Relaxed structures: AuAl with Co on 1 of 12 Au sites

The cell and atoms relaxed within their starting symmetry. The learned potential PET-MAD chose the sites of any additives.

The crystal (Al12Au11Co), relaxed in r2SCAN:
24
Lattice="7.0002 -0.0216 0.2273 -1.7657 6.9797 -0.1285 -1.7741 -4.0281 8.2576" pbc="T T T"
Au -1.3 5.554 0.111
Al 1.304 6.18 0.998
Au 3.091 4.22 1.22
Al 1.527 2.203 1.394
Al 5.535 3.206 1.547
Co 3.883 1.434 1.701
Al 5.59 -0.239 1.966
Au 1.192 0.006 2.655
Au 0.463 4.236 2.774
Al 2.98 4.591 3.755
Al 3.124 0.918 4.045
Au 4.808 2.813 4.044
Al 0.346 2.032 4.132
Au -1.337 0.046 4.31
Al 0.489 -1.766 4.568
Au 3.001 -1.307 5.452
Au 2.168 2.902 5.714
Al -2.273 3.27 6.382
Au -0.408 1.542 6.722
Al -2.153 -0.394 6.836
Al 2.136 0.656 6.933
Au 0.375 -1.273 7.094
Al 2.23 -2.991 7.585
Au 4.755 -2.68 8.338
